Relaxed point defects in GaAl3O6 (R3)

Each is one defect in a periodic cell, named by the atoms that it adds and removes. Nearby atoms may have rearranged, and its site needn't be the most stable one. Unless it was free, the lattice is the bulk crystal's, which may come from another functional.

One O vacancy (Al39Ga13O77), relaxed in r2SCAN:
129
Lattice="-2.4079 9.7316 4.3678 9.6318 -2.7805 4.3678 7.2238 6.9511 -4.3678" pbc="T T T"
Al 7.224 6.95 -2.387
Al 7.232 4.176 -1.946
Al 4.811 8.344 -1.933
Al 9.627 8.333 -1.933
O 8.871 4.109 -1.188
O 4.098 4.093 -1.12
O 6.456 5.668 -1.133
O 11.276 5.655 -1.122
O 3.897 6.932 -1.127
O 8.721 6.926 -1.121
O 6.489 8.263 -1.128
O 8.867 9.833 -1.127
O 6.313 11.107 -1.13
Al 2.404 1.393 -0.261
Al 9.617 5.461 -0.267
Al 4.83 5.573 -0.251
Al 14.434 5.565 -0.253
Al 7.222 9.739 -0.254
Al 4.819 13.901 -0.26
Ga 4.823 2.778 0.326
Ga 12.017 6.945 0.315
Ga 2.413 6.963 0.326
Ga 7.244 6.951 0.315
Ga 4.819 11.129 0.327
Ga 9.617 11.131 0.33
Ga 9.812 2.434 0.677
O 3.177 0.171 1.092
O 0.961 1.338 1.089
O 5.772 1.327 1.095
O 3.073 2.677 1.081
O 7.903 2.655 1.105
O 12.689 2.66 1.092
O 0.777 4.343 1.096
O 5.594 4.34 1.094
O 10.394 4.297 1.1
O 15.216 4.347 1.1
O 3.37 5.504 1.09
O 8.184 5.494 1.097
O 12.996 5.501 1.095
O 0.675 6.846 1.094
O 5.494 6.846 1.09
O 10.299 6.828 1.105
O 15.107 6.846 1.099
O 3.182 8.521 1.096
O 8.002 8.514 1.101
O 12.808 8.506 1.092
O 5.774 9.669 1.085
O 10.589 9.675 1.097
O 3.068 11.027 1.09
O 7.886 11.02 1.1
O 5.584 12.682 1.088
O 3.356 13.846 1.089
O 8.193 13.839 1.091
O 5.467 15.201 1.065
Al 4.809 -0.005 1.977
Al 9.587 -0.03 2.033
Al 2.412 4.172 1.983
Al 7.235 4.16 1.963
Al 12.026 4.182 1.97
Al 4.819 8.346 1.974
Al 9.633 8.334 1.973
Al 14.442 8.346 1.981
Al 2.41 12.52 1.977
Al 7.215 12.528 2.071
Al 7.201 1.396 2.424
Al -0.001 5.566 2.437
Al 4.821 5.562 2.427
Al 9.629 5.555 2.417
Al 2.411 9.741 2.43
Al 7.22 9.743 2.423
Al 12.05 9.726 2.411
Al 9.634 13.902 2.419
Al 12.094 1.405 2.467
O 6.308 -0.016 3.244
O 11.118 0.018 3.208
O 4.075 1.307 3.242
O 6.455 2.883 3.243
O 11.267 2.865 3.231
O 3.905 4.156 3.236
O 8.722 4.151 3.248
O 1.674 5.478 3.24
O 6.491 5.478 3.241
O 11.301 5.473 3.248
O -0.761 7.06 3.238
O 4.052 7.058 3.235
O 8.866 7.06 3.245
O 13.677 7.056 3.245
O 1.499 8.334 3.24
O 6.313 8.328 3.238
O 11.123 8.339 3.247
O 13.713 9.649 3.236
O -0.736 9.661 3.236
O 4.084 9.66 3.244
O 1.633 11.238 3.23
O 6.466 11.202 3.246
O 11.311 11.223 3.225
O 3.9 12.501 3.241
O 8.766 12.488 3.211
O 13.54 12.497 3.235
O 11.31 13.815 3.245
O 8.867 -1.296 3.26
O 8.881 1.302 3.258
O 8.889 9.671 3.267
Al 9.693 11.154 4.029
Al 4.811 2.784 4.103
Al 9.628 2.784 4.125
Al 2.404 6.954 4.109
Al 7.218 6.956 4.102
Al 12.033 6.959 4.109
Al 4.845 11.152 4.102
Ga 9.619 0.007 4.724
Ga 7.226 4.177 4.679
Ga -0.003 8.331 4.704
Ga 4.811 8.35 4.675
Ga 9.618 8.352 4.685
Ga 12.052 12.526 4.684
O 3.201 5.733 5.447
O 8.186 2.725 5.464
O 5.491 4.063 5.452
O 8.001 5.742 5.46
O 5.782 6.901 5.459
O 10.589 6.905 5.46
O 3.081 8.236 5.461
O 7.886 8.263 5.466
O 5.588 9.893 5.477
O 10.343 9.946 5.46
Al 4.827 5.565 6.33
Al 9.635 5.57 6.348
Al 7.226 6.946 6.794
